Relaxed crystal structures

Hg2CdTe2S (Imm2), relaxed in r2SCAN+rVV10:
{"group": "Imm2", "cell": {"a": 4.481, "b": 4.479, "c": 18.743}, "sites": [["Cd", "2a", 0, 0, 0], ["Hg", "2a", 0, 0, 0.64], ["Hg", "2a", 0, 0, 0.3199], ["S", "2b", 0, 0.5, 0.068], ["Te", "2b", 0, 0.5, 0.7295], ["Te", "2b", 0, 0.5, 0.4099]]}
